Relaxed structures: P6/mmm VB2(10-11) on P63mc BeO(10-10)

6 cells of VB2(10-11) on 6 of BeO(10-10), with [10-1-2] along [1-210]; the film is strained by +1.7% and −2.5% in the plane and +0.3% along its normal. The learned potential PET-MAD placed the film on the substrate, for up to three pairs of terminations. DFT then relaxed up to 6 Å on each side of the interface, with the rest of the substrate held and the rest of the film rigid, and the same atoms of each slab alone.

The interface (72 B, 84 Be, 84 O and 36 V atoms), relaxed in r2SCAN+rVV10:
276
Lattice="8.0661 0 0 0 8.7324 0 0 0 40.32" pbc="T T F"
O 2.688 2.743 6.673
O 5.376 2.743 6.673
O 8.065 2.743 6.673
O 2.688 7.109 6.673
O 5.376 7.109 6.673
O 8.065 7.109 6.673
Be 2.687 4.226 6.896
Be 5.376 4.226 6.896
Be 8.065 4.226 6.896
Be 2.687 8.592 6.896
Be 5.376 8.592 6.896
Be 8.065 8.592 6.896
Be 1.344 2.197 7.307
Be 4.032 2.197 7.307
Be 6.721 2.197 7.307
Be 1.344 6.563 7.307
Be 4.032 6.563 7.307
Be 6.721 6.563 7.307
O 1.342 0.538 7.373
O 4.031 0.538 7.373
O 6.72 0.538 7.373
O 1.342 4.905 7.373
O 4.031 4.905 7.373
O 6.72 4.905 7.373
O 1.343 2.722 8.965
O 4.032 2.722 8.965
O 6.721 2.722 8.965
Be 1.344 4.351 8.996
Be 4.033 4.351 8.996
Be 6.722 4.351 8.996
O 1.343 7.088 8.965
O 4.032 7.088 8.965
O 6.721 7.088 8.965
Be 1.344 8.717 8.996
Be 4.033 8.717 8.996
Be 6.722 8.717 8.996
O 0 0.537 9.724
O 2.689 0.537 9.724
O 5.377 0.537 9.724
Be 0 2.193 9.717
Be 2.688 2.193 9.717
Be 5.377 2.193 9.717
O 0 4.903 9.724
O 2.689 4.903 9.724
O 5.377 4.903 9.724
Be 0 6.559 9.717
Be 2.688 6.559 9.717
Be 5.377 6.559 9.717
Be 0 0 11.278
Be 2.689 0 11.278
Be 5.377 0 11.278
O 0 2.716 11.278
O 2.689 2.716 11.278
O 5.377 2.716 11.278
Be 0 4.366 11.278
Be 2.689 4.366 11.278
Be 5.377 4.366 11.278
O 0 7.082 11.278
O 2.689 7.082 11.278
O 5.377 7.082 11.278
O 1.344 0.533 12.055
O 4.033 0.533 12.055
O 6.722 0.533 12.055
Be 1.344 2.183 12.055
Be 4.033 2.183 12.055
Be 6.722 2.183 12.055
O 1.344 4.899 12.055
O 4.033 4.899 12.055
O 6.722 4.899 12.055
Be 1.344 6.549 12.055
Be 4.033 6.549 12.055
Be 6.722 6.549 12.055
Be 1.344 0 13.607
Be 4.033 0 13.607
Be 6.722 0 13.607
O 1.344 2.716 13.607
O 4.033 2.716 13.607
O 6.722 2.716 13.607
Be 1.344 4.366 13.607
Be 4.033 4.366 13.607
Be 6.722 4.366 13.607
O 1.344 7.082 13.607
O 4.033 7.082 13.607
O 6.722 7.082 13.607
O 0 0.533 14.383
O 2.689 0.533 14.383
O 5.377 0.533 14.383
Be 0 2.183 14.383
Be 2.689 2.183 14.383
Be 5.377 2.183 14.383
O 0 4.899 14.383
O 2.689 4.899 14.383
O 5.377 4.899 14.383
Be 0 6.549 14.383
Be 2.689 6.549 14.383
Be 5.377 6.549 14.383
Be 0 0 15.935
Be 2.689 0 15.935
Be 5.377 0 15.935
O 0 2.716 15.935
O 2.689 2.716 15.935
O 5.377 2.716 15.935
Be 0 4.366 15.935
Be 2.689 4.366 15.935
Be 5.377 4.366 15.935
O 0 7.082 15.935
O 2.689 7.082 15.935
O 5.377 7.082 15.935
O 1.344 0.533 16.712
O 4.033 0.533 16.712
O 6.722 0.533 16.712
Be 1.344 2.183 16.712
Be 4.033 2.183 16.712
Be 6.722 2.183 16.712
O 1.344 4.899 16.712
O 4.033 4.899 16.712
O 6.722 4.899 16.712
Be 1.344 6.549 16.712
Be 4.033 6.549 16.712
Be 6.722 6.549 16.712
Be 1.347 0.006 18.265
Be 4.031 0.006 18.27
Be 6.722 0.002 18.259
O 1.342 2.717 18.271
O 4.041 2.717 18.271
O 6.715 2.721 18.263
Be 1.35 4.371 18.276
Be 4.037 4.369 18.278
Be 6.718 4.369 18.267
O 1.345 7.084 18.254
O 4.037 7.083 18.259
O 6.725 7.081 18.264
O 2.687 0.541 19.031
O 5.392 0.545 19.035
O 8.053 0.534 19.03
Be 2.698 2.181 19.023
Be 5.383 2.189 19.048
Be 8.049 2.179 19.02
O 2.7 4.898 19.04
O 8.054 4.907 19.031
Be 0.014 6.544 19.018
Be 2.688 6.539 19.017
Be 5.376 6.533 19.016
O 5.388 4.889 19.063
Be 0.039 0.003 20.604
Be 2.659 0.003 20.642
O 2.717 2.724 20.609
O 8.027 2.733 20.579
Be 0.01 4.383 20.604
O 0.039 7.099 20.601
O 2.662 7.093 20.558
O 5.383 7.104 20.561
Be 5.368 8.716 20.579
O 5.373 2.71 20.66
Be 2.71 4.388 20.668
Be 5.361 4.39 20.686
Be 1.338 2.163 21.177
Be 6.732 6.601 21.219
O 4.058 0.464 21.297
O 1.302 0.641 21.283
Be 4.016 2.034 21.293
O 1.321 4.873 21.288
Be 1.385 6.442 21.32
Be 4.006 6.577 21.278
O 6.736 0.445 21.406
Be 6.726 2.137 21.402
O 4.069 5.023 21.356
O 6.741 5.031 21.39
B 6.733 8.615 22.949
B 6.755 5.457 22.99
B 2.735 7.038 23.268
B 2.848 1.246 23.449
B 6.834 2.675 23.363
B 2.822 4.122 23.473
B 6.244 7.041 23.512
V 4.436 8.548 23.647
V 0.475 1.199 23.715
V 0.483 4.145 23.725
V 4.424 5.522 23.659
B 2.159 2.677 23.788
V 4.446 2.685 23.846
V 0.417 7.048 23.767
B 2.181 8.498 23.838
B 6.2 1.213 23.869
B 6.2 4.128 23.872
B 2.17 5.591 23.856
B 5.148 7.042 25.114
B 1.091 8.499 25.248
B 5.133 1.203 25.266
B 1.081 2.675 25.25
B 5.144 4.151 25.279
B 1.081 5.588 25.252
V 2.813 1.212 25.65
V 6.882 2.671 25.574
V 6.838 5.593 25.614
V 2.841 7.041 25.559
V 6.837 8.493 25.625
V 2.815 4.143 25.666
B 0.514 1.216 25.932
B 4.545 2.676 25.939
B 0.513 4.134 25.935
B 4.56 5.612 25.91
B 0.501 7.044 25.912
B 4.56 8.473 25.905
B 7.443 1.217 27.222
B 3.421 2.676 27.241
B 7.443 4.136 27.223
B 3.422 5.595 27.22
B 7.444 7.043 27.22
B 3.421 8.492 27.216
V 5.144 1.213 27.574
V 1.103 2.676 27.577
V 5.145 4.139 27.575
V 1.112 5.591 27.577
V 5.142 7.043 27.563
V 1.113 8.495 27.575
B 2.845 1.221 27.888
B 6.878 2.676 27.888
B 2.845 4.132 27.888
B 6.878 5.587 27.888
B 2.845 7.043 27.888
B 6.878 8.498 27.888
B 1.707 1.222 29.193
B 5.74 2.677 29.193
B 1.707 4.132 29.193
B 5.74 5.588 29.193
B 1.707 7.043 29.193
B 5.74 8.498 29.193
V 7.469 1.221 29.523
V 3.436 2.676 29.523
V 7.469 4.131 29.523
V 3.436 5.587 29.523
V 7.469 7.042 29.523
V 3.436 8.498 29.523
B 5.172 1.221 29.847
B 1.139 2.676 29.847
B 5.172 4.132 29.847
B 1.139 5.587 29.847
B 5.172 7.043 29.847
B 1.139 8.498 29.847
B 4.043 1.221 31.154
B 0.01 2.676 31.154
B 4.043 4.132 31.154
B 0.01 5.587 31.154
B 4.043 7.043 31.154
B 0.01 8.498 31.154
V 1.74 1.221 31.451
V 5.773 2.677 31.451
V 1.74 4.132 31.451
V 5.773 5.588 31.451
V 1.74 7.043 31.451
V 5.773 8.498 31.451
B 7.492 1.221 31.822
B 3.458 2.676 31.822
B 7.492 4.132 31.822
B 3.458 5.587 31.822
B 7.492 7.043 31.822
B 3.458 8.498 31.822
V 4.148 1.22 33.324
B 6.429 1.221 33.306
V 0.115 2.676 33.324
B 2.396 2.677 33.306
V 4.148 4.131 33.324
B 6.429 4.132 33.306
V 0.115 5.587 33.324
B 2.396 5.588 33.306
V 4.148 7.042 33.324
B 6.429 7.043 33.306
V 0.115 8.498 33.324
B 2.396 8.498 33.306
B 1.735 1.221 33.757
B 5.768 2.676 33.757
B 1.735 4.132 33.757
B 5.768 5.587 33.757
B 1.735 7.042 33.757
B 5.768 8.498 33.757

The strained slab of P6/mmm VB2(10-11) alone (72 B and 36 V atoms), relaxed in r2SCAN+rVV10:
108
Lattice="8.0661 0 0 0 8.7324 0 0 0 24" pbc="T T F"
B 2.838 1.236 6.788
B 6.871 2.692 6.788
B 2.838 4.147 6.788
B 6.871 5.603 6.788
B 2.838 7.058 6.788
B 6.871 8.514 6.788
V 0.433 1.236 7.204
B 6.209 1.236 7.2
B 2.176 2.692 7.2
V 4.467 2.692 7.204
V 0.433 4.147 7.204
B 6.209 4.147 7.2
B 2.176 5.603 7.2
V 4.466 5.603 7.204
V 0.433 7.058 7.204
B 6.209 7.058 7.2
B 2.176 8.514 7.2
V 4.466 8.513 7.204
B 5.159 1.236 8.699
B 1.126 2.692 8.699
B 5.16 4.147 8.699
B 1.126 5.603 8.699
B 5.159 7.058 8.699
B 1.126 8.513 8.699
V 2.84 1.236 9.068
V 6.873 2.692 9.068
V 2.84 4.147 9.068
V 6.873 5.603 9.068
V 2.84 7.058 9.068
V 6.873 8.513 9.068
B 0.535 1.236 9.38
B 4.568 2.692 9.38
B 0.535 4.147 9.38
B 4.568 5.603 9.38
B 0.535 7.058 9.38
B 4.568 8.513 9.38
B 7.468 1.236 10.679
B 3.435 2.692 10.679
B 7.468 4.147 10.679
B 3.435 5.603 10.679
B 7.468 7.058 10.679
B 3.435 8.513 10.679
V 5.162 1.236 11.027
V 1.129 2.692 11.027
V 5.162 4.147 11.027
V 1.129 5.603 11.027
V 5.162 7.058 11.027
V 1.129 8.514 11.027
B 2.863 1.236 11.343
B 6.896 2.692 11.343
B 2.863 4.147 11.343
B 6.896 5.603 11.343
B 2.863 7.058 11.343
B 6.896 8.513 11.343
B 1.725 1.237 12.648
B 5.758 2.692 12.648
B 1.725 4.148 12.648
B 5.758 5.603 12.648
B 1.725 7.058 12.648
B 5.758 8.514 12.648
V 7.488 1.236 12.978
V 3.455 2.691 12.978
V 7.488 4.147 12.978
V 3.455 5.602 12.978
V 7.488 7.058 12.978
V 3.455 8.513 12.978
B 5.19 1.236 13.302
B 1.157 2.692 13.302
B 5.19 4.147 13.302
B 1.157 5.603 13.302
B 5.19 7.058 13.302
B 1.157 8.513 13.302
B 4.061 1.236 14.61
B 0.028 2.692 14.61
B 4.061 4.147 14.61
B 0.028 5.603 14.61
B 4.061 7.058 14.61
B 0.028 8.513 14.61
V 1.758 1.237 14.906
V 5.791 2.692 14.906
V 1.758 4.147 14.906
V 5.791 5.603 14.906
V 1.758 7.058 14.906
V 5.791 8.514 14.906
B 7.51 1.236 15.277
B 3.477 2.692 15.277
B 7.51 4.147 15.277
B 3.477 5.603 15.277
B 7.51 7.058 15.277
B 3.477 8.513 15.277
V 4.166 1.236 16.779
B 6.447 1.237 16.761
V 0.133 2.691 16.779
B 2.414 2.692 16.761
V 4.166 4.147 16.779
B 6.447 4.147 16.761
V 0.133 5.602 16.779
B 2.414 5.603 16.761
V 4.166 7.057 16.779
B 6.447 7.058 16.761
V 0.133 8.513 16.779
B 2.414 8.514 16.761
B 1.753 1.236 17.212
B 5.786 2.692 17.212
B 1.753 4.147 17.212
B 5.786 5.602 17.212
B 1.753 7.058 17.212
B 5.786 8.513 17.212
